Relaxed point defects in HgIn4As4Se (R3m)

Each is one defect in a periodic cell, named by the atoms that it adds and removes. Nearby atoms may have rearranged, and its site needn't be the most stable one. Unless it was free, the lattice is the bulk crystal's, which may come from another functional.

One interstitial Pd atom (As28Hg7In28PdSe7, charge +4), loosely relaxed in r2SCAN+rVV10:
71
Lattice="-8.6085 -7.4552 0 2.1521 -11.1828 0 0 -2.4851 17.6427" pbc="T T T"
Hg -2.173 -3.769 0.004
As -6.49 -18.654 2.499
As -4.245 -14.865 2.498
As -6.47 -11.224 2.543
As -2.156 -11.174 2.543
As -4.225 -7.438 2.539
As -0.019 -7.425 2.544
As -2.176 -3.738 2.55
In -6.367 -8.716 3.226
In -6.415 -16.039 3.251
In -0.041 -12.451 3.405
In -4.294 -12.405 3.41
In -2.117 -8.722 3.44
In -4.319 -4.98 3.433
In -0.036 -4.947 3.427
Pd -5.753 -18.226 4.894
As -4.274 -12.428 6.034
As 0.003 -12.401 6.047
As -0.02 -4.975 6.049
As -6.502 -16.152 6.072
As -6.516 -8.735 6.071
As -2.151 -8.668 6.06
As -4.257 -4.938 6.057
In -6.448 -13.545 6.946
In -4.252 -9.951 6.934
In -4.216 -17.282 7.019
In -2.125 -13.648 6.973
In -0.05 -9.939 7.002
In -2.148 -6.209 6.995
In -0.057 -2.509 6.995
As -4.328 -17.401 9.617
As -6.466 -13.682 9.564
As -2.149 -13.652 9.592
As -4.331 -9.927 9.564
As -0.016 -9.923 9.612
As -2.158 -6.192 9.608
As -0.01 -2.488 9.604
In -6.489 -18.65 10.484
In -4.301 -14.892 10.45
In -6.463 -11.189 10.462
In -2.167 -11.181 10.468
In -4.297 -7.456 10.459
In -0.013 -7.439 10.482
In -2.16 -3.716 10.493
As -6.448 -18.641 13.113
As -4.302 -14.903 13.077
As -6.45 -11.182 13.097
As -2.151 -11.175 13.102
As -4.297 -7.451 13.087
As 0.009 -7.439 13.112
As -2.139 -3.717 13.12
In -6.446 -16.153 13.923
In -2.146 -16.15 13.902
In -4.296 -12.43 13.934
In -6.437 -8.703 13.947
In -2.139 -8.698 13.927
In 0.008 -12.426 13.957
In 0.013 -4.964 13.962
Se -6.462 -16.171 16.533
Se -2.114 -16.167 16.506
Se -4.291 -12.463 16.54
Se -2.134 -8.699 16.537
Se -0.033 -12.427 16.591
Se -6.341 -8.669 16.57
Se 0.01 -5.003 16.593
Hg -8.537 -9.914 17.322
Hg -4.28 -17.336 17.578
Hg -2.18 -13.752 17.639
Hg -6.423 -13.723 17.616
Hg -4.211 -10.026 17.629
Hg 0.001 -9.951 17.617

One interstitial Pd atom (As28Hg7In28PdSe7, charge +3, atomic moments summing to 0.6 μB), loosely relaxed in r2SCAN+rVV10:
71
Lattice="-8.6085 -7.4552 0 2.1521 -11.1828 0 0 -2.4851 17.6427" pbc="T T T"
Hg -6.415 -11.231 0.022
Hg 0.056 -7.497 0.001
As -6.423 -18.629 2.52
As -4.375 -14.895 2.531
As -2.21 -11.136 2.523
As -4.305 -7.481 2.519
As -2.107 -3.743 2.498
As -6.429 -11.178 2.573
As -0.014 -7.452 2.555
In -0.022 -12.286 3.311
In -4.424 -5.017 3.304
In -6.494 -16.161 3.422
In -4.294 -12.44 3.447
In -6.454 -8.705 3.43
In -2.151 -8.672 3.431
In 0.043 -4.976 3.429
Pd -2.893 -3.3 4.834
As -6.468 -16.155 6.052
As -4.345 -12.418 6.077
As 0.068 -12.436 6.07
As -6.406 -8.673 6.057
As -2.166 -8.714 6.059
As -4.25 -5.019 6.07
As 0.017 -4.968 6.069
In -4.361 -17.396 6.98
In -6.477 -13.683 6.99
In -2.236 -13.603 7.026
In -4.299 -9.939 6.997
In -0.023 -9.881 6.985
In -2.095 -6.246 6.999
In 0.079 -2.484 6.983
As -4.249 -17.391 9.591
As -6.433 -13.683 9.606
As -2.101 -13.681 9.617
As -4.283 -9.952 9.613
As 0.033 -9.963 9.598
As -2.112 -6.232 9.612
As 0.048 -2.488 9.598
In -6.406 -18.647 10.457
In -4.277 -14.921 10.469
In -6.426 -11.208 10.486
In -2.125 -11.186 10.476
In -4.26 -7.475 10.483
In 0.036 -7.479 10.489
In -2.086 -3.752 10.467
As -6.435 -18.635 13.086
As -4.287 -14.914 13.095
As -6.45 -11.192 13.116
As -2.138 -11.186 13.106
As -4.286 -7.46 13.114
As 0.011 -7.466 13.118
As -2.132 -3.736 13.1
In -6.434 -16.164 13.932
In -2.131 -16.162 13.938
In -4.288 -12.44 13.925
In 0.025 -12.435 13.915
In -6.44 -8.71 13.924
In -2.135 -8.712 13.958
In 0.014 -4.99 13.962
Se -6.459 -16.155 16.538
Se -4.317 -12.445 16.532
Se 0.008 -12.426 16.527
Se -6.44 -8.715 16.536
Se -2.207 -16.129 16.561
Se -2.135 -8.733 16.582
Se 0.034 -4.978 16.586
Hg -2.184 -6.21 17.426
Hg -4.34 -17.449 17.61
Hg -2.136 -13.639 17.603
Hg -4.303 -9.993 17.595
Hg -8.596 -9.927 17.593

One interstitial Pd atom (As64Hg16In64PdSe16, charge +2), relaxed in r2SCAN+rVV10:
161
Lattice="-17.2171 0 0 -8.6085 -14.9104 0 -8.6085 4.9701 17.6427" pbc="T T T"
As -23.643 -11.175 2.489
As -15.066 -11.2 2.55
As -19.315 -11.149 2.501
As -10.777 -11.136 2.505
As -21.547 -7.489 2.55
As -8.629 -7.454 2.531
As -19.364 -3.768 2.533
As -10.758 -3.775 2.53
As -15.046 -3.748 2.508
As -6.446 -3.725 2.542
As -17.293 -0.024 2.477
As -12.846 0.003 2.485
As -4.299 0.009 2.536
Pd -23.656 -13.687 2.558
As -17.222 -7.461 2.552
As -12.939 -7.467 2.551
As -8.643 -0.017 2.554
In -17.213 -12.455 3.425
In -12.904 -12.426 3.419
In -19.384 -8.687 3.426
In -15.084 -8.719 3.42
In -10.779 -8.675 3.427
In -21.537 -4.999 3.415
In -17.204 -4.982 3.419
In -12.911 -4.997 3.426
In -8.591 -4.979 3.415
In -6.467 -1.254 3.417
In -25.976 -12.464 3.482
In -21.391 -12.406 3.475
In -23.727 -8.685 3.455
In -15.157 -1.353 3.502
In -19.473 -1.344 3.495
In -10.75 -1.345 3.476
As -25.842 -12.417 6.092
As -21.503 -12.418 6.091
As -17.215 -12.428 6.06
As -12.916 -12.421 6.055
As -23.676 -8.707 6.082
As -19.366 -8.699 6.061
As -15.068 -8.703 6.058
As -10.768 -8.693 6.061
As -21.517 -4.976 6.054
As -17.214 -4.98 6.056
As -12.913 -4.983 6.061
As -8.605 -4.971 6.055
As -15.07 -1.262 6.105
As -19.369 -1.243 6.105
As -10.768 -1.245 6.097
As -6.458 -1.24 6.054
In -17.214 -9.944 6.934
In -12.918 -9.94 6.934
In -23.673 -6.212 6.937
In -19.37 -6.219 6.937
In -15.065 -6.225 6.936
In -10.753 -6.214 6.939
In -21.542 -2.503 6.948
In -8.601 -2.497 6.943
In -15.065 1.244 6.909
In -6.456 1.238 6.935
In -25.842 -9.928 6.952
In -21.511 -9.932 6.951
In -17.226 -2.52 6.969
In -12.909 -2.518 6.959
In -10.746 1.246 6.96
In -19.39 1.251 6.963
As -25.825 -9.944 9.581
As -21.519 -9.943 9.581
As -17.217 -9.946 9.566
As -12.912 -9.946 9.566
As -23.67 -6.215 9.569
As -19.365 -6.22 9.571
As -15.063 -6.218 9.568
As -10.758 -6.217 9.571
As -21.525 -2.492 9.578
As -17.219 -2.493 9.594
As -12.912 -2.492 9.587
As -8.602 -2.49 9.574
As -19.372 1.236 9.589
As -15.062 1.24 9.551
As -10.755 1.236 9.587
As -6.456 1.24 9.569
In -27.979 -11.186 10.438
In -23.67 -11.192 10.432
In -19.365 -11.187 10.436
In -15.063 -11.186 10.43
In -25.82 -7.457 10.433
In -21.52 -7.457 10.435
In -17.211 -7.464 10.43
In -12.912 -7.463 10.428
In -23.673 -3.737 10.445
In -19.374 -3.74 10.439
In -15.063 -3.74 10.441
In -10.752 -3.735 10.434
In -21.527 -0.008 10.439
In -17.208 -0.001 10.433
In -12.915 -0.002 10.432
In -8.601 -0.009 10.439
As -27.973 -11.189 13.072
As -23.67 -11.191 13.07
As -19.365 -11.187 13.071
As -15.061 -11.186 13.068
As -25.816 -7.457 13.069
As -21.526 -7.458 13.07
As -17.21 -7.463 13.068
As -12.916 -7.465 13.066
As -23.67 -3.732 13.081
As -19.371 -3.734 13.076
As -15.062 -3.733 13.074
As -10.752 -3.731 13.07
As -21.521 -0.008 13.076
As -17.214 -0.005 13.071
As -12.913 -0.004 13.07
As -8.606 -0.012 13.076
In -27.971 -8.699 13.887
In -23.671 -8.71 13.914
In -19.369 -8.698 13.888
In -15.063 -8.707 13.927
In -25.82 -4.976 13.914
In -21.52 -4.977 13.916
In -17.215 -4.978 13.899
In -12.903 -4.979 13.889
In -23.671 -1.25 13.921
In -19.366 -1.249 13.91
In -15.062 -1.248 13.909
In -10.763 -1.248 13.914
In -21.518 2.479 13.903
In -17.212 2.478 13.91
In -12.907 2.479 13.907
In -8.602 2.476 13.896
Se -32.251 -8.7 16.536
Se -27.908 -8.681 16.493
Se -23.659 -8.704 16.526
Se -19.387 -8.689 16.496
Se -25.796 -4.962 16.52
Se -21.524 -4.967 16.522
Se -17.208 -4.969 16.507
Se -30.092 -4.941 16.496
Se -23.664 -1.252 16.528
Se -19.359 -1.255 16.519
Se -27.971 -1.243 16.525
Se -15.056 -1.239 16.516
Se -25.829 2.473 16.504
Se -21.502 2.471 16.511
Se -17.204 2.483 16.516
Se -12.914 2.48 16.514
Hg -17.238 -9.944 17.539
Hg -30.017 -9.953 17.554
Hg -27.959 -6.2 17.571
Hg -23.66 -6.218 17.63
Hg -19.364 -6.215 17.576
Hg -15.024 -6.165 17.56
Hg -25.819 -2.483 17.633
Hg -21.508 -2.488 17.633
Hg -17.196 -2.488 17.608
Hg -12.91 -2.46 17.631
Hg -23.676 1.241 17.577
Hg -19.34 1.227 17.605
Hg -15.064 1.237 17.623
Hg -10.774 1.243 17.609
Hg -12.904 4.949 17.611
Hg -17.175 4.953 17.634

One interstitial Pd atom (As64Hg16In64PdSe16), relaxed in r2SCAN+rVV10:
161
Lattice="-17.2171 0 0 -8.6085 -14.9104 0 -8.6085 4.9701 17.6427" pbc="T T T"
Hg -15.063 -11.183 0.007
Hg -10.767 -11.183 0.004
Hg -21.524 -7.46 0.01
Hg -17.215 -7.461 0.012
Hg -12.915 -7.463 0.017
Hg -8.615 -7.46 0.009
Hg -19.37 -3.732 0.013
Hg -15.066 -3.734 0.01
Hg -10.766 -3.734 0.009
Hg -6.461 -3.732 0.013
Hg -8.61 -0.002 0.005
Hg -4.307 -0.001 0.011
Hg -0.004 -0.002 0.004
As -12.918 -0.03 2.55
As -23.688 -11.175 2.554
As -19.361 -11.174 2.553
As -15.066 -11.179 2.566
As -10.768 -11.178 2.563
As -21.525 -7.456 2.57
As -17.217 -7.453 2.571
As -8.617 -7.453 2.568
As -12.917 -7.45 2.577
As -19.372 -3.729 2.573
As -15.069 -3.73 2.568
As -10.766 -3.733 2.566
As -6.46 -3.729 2.572
As -17.225 0.003 2.564
As -8.608 0.002 2.565
As -4.308 0.001 2.57
In -21.523 -12.443 3.324
In -25.834 -12.422 3.412
In -17.216 -12.424 3.412
In -12.916 -12.425 3.416
In -23.681 -8.693 3.416
In -19.369 -8.693 3.418
In -15.066 -8.697 3.422
In -10.767 -8.696 3.421
In -21.524 -4.972 3.421
In -17.219 -4.97 3.422
In -12.917 -4.966 3.429
In -8.613 -4.97 3.42
In -19.373 -1.244 3.419
In -15.078 -1.248 3.412
In -10.755 -1.249 3.407
In -6.458 -1.244 3.418
As -21.538 -12.377 5.969
As -10.755 -1.247 6.046
As -25.853 -12.399 6.058
As -17.206 -12.401 6.057
As -12.921 -12.421 6.061
As -23.686 -8.683 6.06
As -19.368 -8.685 6.06
As -15.065 -8.686 6.065
As -10.774 -8.684 6.064
As -21.526 -4.974 6.064
As -17.219 -4.969 6.063
As -8.617 -4.968 6.062
As -12.919 -4.946 6.07
As -19.38 -1.241 6.063
As -15.081 -1.248 6.054
As -6.458 -1.242 6.062
In -25.836 -9.92 6.938
In -21.527 -9.925 6.908
In -17.218 -9.923 6.938
In -12.918 -9.937 6.933
In -23.683 -6.206 6.934
In -19.368 -6.209 6.933
In -15.062 -6.203 6.934
In -10.772 -6.2 6.934
In -21.526 -2.491 6.934
In -17.227 -2.489 6.927
In -12.916 -2.453 6.942
In -8.609 -2.488 6.926
In -19.38 1.242 6.932
In -15.124 1.235 6.9
In -10.721 1.234 6.89
In -6.459 1.241 6.931
Pd -12.915 1.736 8.433
As -21.522 -9.974 9.564
As -25.832 -9.939 9.574
As -17.214 -9.938 9.574
As -12.915 -9.941 9.573
As -23.67 -6.232 9.571
As -19.372 -6.23 9.57
As -15.067 -6.221 9.571
As -10.761 -6.221 9.572
As -21.518 -2.494 9.574
As -17.219 -2.526 9.564
As -12.916 -2.51 9.579
As -8.601 -2.527 9.565
As -19.377 1.243 9.571
As -15.147 1.229 9.629
As -10.675 1.222 9.621
As -6.443 1.242 9.571
In -27.981 -11.183 10.444
In -15.065 -11.184 10.443
In -25.828 -7.46 10.441
In -21.519 -7.487 10.435
In -17.215 -7.46 10.441
In -12.913 -7.457 10.442
In -23.659 -3.753 10.443
In -19.375 -3.753 10.444
In -15.063 -3.746 10.45
In -10.761 -3.745 10.447
In -21.518 -0.011 10.448
In -23.693 -11.193 10.46
In -19.35 -11.199 10.456
In -17.277 -0.065 10.464
In -12.905 -0.056 10.492
In -8.538 -0.067 10.465
As -27.978 -11.19 13.084
As -23.673 -11.183 13.099
As -19.368 -11.185 13.096
As -15.064 -11.191 13.083
As -25.824 -7.464 13.081
As -21.521 -7.47 13.078
As -17.219 -7.464 13.08
As -12.913 -7.462 13.081
As -23.669 -3.738 13.083
As -19.371 -3.737 13.083
As -15.066 -3.735 13.087
As -10.757 -3.735 13.086
As -21.52 -0.011 13.087
As -17.221 -0.009 13.1
As -12.911 -0.001 13.114
As -8.601 -0.011 13.101
In -27.977 -8.704 13.929
In -23.672 -8.702 13.942
In -19.369 -8.703 13.938
In -15.065 -8.705 13.929
In -25.821 -4.981 13.931
In -21.519 -4.988 13.928
In -17.218 -4.981 13.928
In -12.911 -4.978 13.93
In -23.664 -1.259 13.946
In -19.374 -1.257 13.944
In -15.065 -1.253 13.942
In -10.756 -1.254 13.944
In -21.521 2.475 13.932
In -17.217 2.48 13.94
In -12.912 2.487 13.946
In -8.606 2.479 13.939
Se -32.286 -8.697 16.532
Se -27.979 -8.698 16.533
Se -23.674 -8.694 16.544
Se -19.373 -8.695 16.541
Se -30.133 -4.969 16.533
Se -25.821 -4.968 16.534
Se -21.524 -4.967 16.531
Se -17.227 -4.967 16.53
Se -27.977 -1.246 16.547
Se -23.671 -1.247 16.546
Se -19.376 -1.247 16.544
Se -15.07 -1.245 16.545
Se -25.826 2.483 16.542
Se -21.524 2.478 16.534
Se -17.221 2.483 16.543
Se -12.915 2.484 16.548
Hg -27.976 -6.212 17.635
Hg -15.074 -6.211 17.634
Hg -21.525 4.962 17.633

One interstitial Pd atom (As64Hg16In64PdSe16, charge +1, atomic moments summing to 0.7 μB), loosely relaxed in r2SCAN+rVV10:
161
Lattice="-17.2171 0 0 -8.6085 -14.9104 0 -8.6085 4.9701 17.6427" pbc="T T T"
Hg -15.063 -11.192 -0.002
Hg -12.909 -7.464 -0.001
As -19.33 -11.156 2.526
As -10.785 -11.158 2.533
As -23.673 -11.119 2.505
As -15.052 -3.759 2.533
As -17.276 -0.027 2.51
As -12.846 -0.007 2.511
Pd -23.642 -13.665 2.586
As -15.069 -11.187 2.56
As -21.528 -7.466 2.555
As -17.216 -7.454 2.559
As -12.922 -7.464 2.559
As -8.627 -7.444 2.551
As -19.362 -3.739 2.552
As -10.762 -3.747 2.552
As -6.453 -3.729 2.559
As -8.623 -0.004 2.556
As -4.305 0.007 2.553
In -17.213 -12.439 3.425
In -12.921 -12.428 3.424
In -19.371 -8.68 3.424
In -15.072 -8.703 3.418
In -10.77 -8.684 3.425
In -21.528 -4.975 3.415
In -17.218 -4.975 3.424
In -12.904 -4.988 3.424
In -8.606 -4.966 3.416
In -6.462 -1.251 3.416
In -25.931 -12.417 3.471
In -21.434 -12.359 3.466
In -23.705 -8.637 3.461
In -19.431 -1.287 3.478
In -15.097 -1.34 3.473
In -10.732 -1.298 3.468
As -25.841 -12.416 6.089
As -21.506 -12.409 6.088
As -17.216 -12.423 6.06
As -12.916 -12.423 6.06
As -23.675 -8.701 6.085
As -19.367 -8.696 6.061
As -15.065 -8.699 6.057
As -10.764 -8.696 6.062
As -21.519 -4.974 6.052
As -17.214 -4.974 6.06
As -12.912 -4.976 6.061
As -8.608 -4.971 6.055
As -15.065 -1.261 6.09
As -19.365 -1.24 6.095
As -10.764 -1.24 6.09
As -6.457 -1.24 6.053
In -17.215 -9.937 6.932
In -12.916 -9.938 6.933
In -23.674 -6.205 6.934
In -19.369 -6.212 6.933
In -15.064 -6.218 6.933
In -10.758 -6.213 6.934
In -21.533 -2.494 6.931
In -8.601 -2.492 6.933
In -15.063 1.244 6.897
In -10.75 1.25 6.948
In -6.459 1.241 6.931
In -25.838 -9.928 6.951
In -21.512 -9.926 6.955
In -17.219 -2.504 6.955
In -12.909 -2.503 6.951
In -19.386 1.249 6.954
As -15.064 1.241 9.543
As -25.824 -9.942 9.581
As -21.519 -9.938 9.585
As -17.215 -9.943 9.567
As -12.912 -9.943 9.568
As -23.671 -6.214 9.568
As -19.367 -6.215 9.567
As -15.063 -6.217 9.568
As -10.757 -6.215 9.568
As -21.521 -2.49 9.564
As -17.215 -2.489 9.584
As -12.911 -2.489 9.582
As -8.605 -2.489 9.567
As -19.37 1.239 9.583
As -10.758 1.239 9.58
As -6.455 1.237 9.565
In -27.979 -11.184 10.441
In -23.672 -11.192 10.436
In -19.365 -11.184 10.441
In -15.064 -11.188 10.432
In -25.822 -7.454 10.439
In -21.52 -7.451 10.443
In -17.216 -7.459 10.436
In -12.91 -7.458 10.435
In -23.672 -3.731 10.434
In -19.372 -3.732 10.438
In -15.062 -3.735 10.443
In -10.756 -3.732 10.439
In -21.525 -0.008 10.436
In -17.209 0.002 10.435
In -12.918 0.002 10.435
In -8.605 -0.007 10.437
As -27.973 -11.191 13.078
As -23.67 -11.191 13.076
As -19.365 -11.191 13.079
As -15.062 -11.19 13.069
As -25.817 -7.458 13.076
As -21.521 -7.458 13.079
As -17.211 -7.464 13.074
As -12.911 -7.464 13.072
As -23.671 -3.735 13.073
As -19.371 -3.734 13.074
As -15.062 -3.734 13.08
As -10.754 -3.732 13.075
As -21.52 -0.016 13.072
As -17.211 -0.005 13.074
As -12.912 -0.005 13.075
As -8.607 -0.013 13.074
In -27.971 -8.703 13.908
In -23.67 -8.707 13.924
In -19.368 -8.703 13.913
In -15.062 -8.708 13.925
In -25.821 -4.975 13.924
In -21.521 -4.975 13.926
In -17.218 -4.977 13.913
In -12.907 -4.977 13.91
In -23.672 -1.253 13.922
In -19.363 -1.249 13.92
In -15.062 -1.248 13.925
In -10.762 -1.248 13.923
In -21.519 2.472 13.905
In -17.213 2.478 13.926
In -12.91 2.479 13.926
In -8.604 2.472 13.911
Se -32.265 -8.723 16.532
Se -27.954 -8.698 16.513
Se -23.668 -8.703 16.533
Se -19.376 -8.7 16.517
Se -30.12 -4.964 16.515
Se -25.819 -4.973 16.531
Se -21.524 -4.974 16.532
Se -17.222 -4.97 16.518
Se -27.979 -1.25 16.531
Se -23.672 -1.262 16.528
Se -19.366 -1.254 16.527
Se -15.064 -1.245 16.531
Se -21.514 2.447 16.511
Se -25.825 2.459 16.516
Se -17.212 2.481 16.531
Se -12.912 2.48 16.532
Hg -27.978 -6.22 17.604
Hg -19.368 -6.222 17.613
Hg -15.057 -6.215 17.578
Hg -25.829 -2.492 17.64
Hg -17.213 -2.493 17.632
Hg -12.916 -2.487 17.636
Hg -23.675 1.221 17.614
Hg -19.353 1.222 17.634
Hg -15.063 1.234 17.64
Hg -10.767 1.23 17.633
Hg -21.464 4.914 17.589
Hg -8.625 4.941 17.587
Hg -17.205 4.959 17.636
Hg -12.91 4.96 17.632
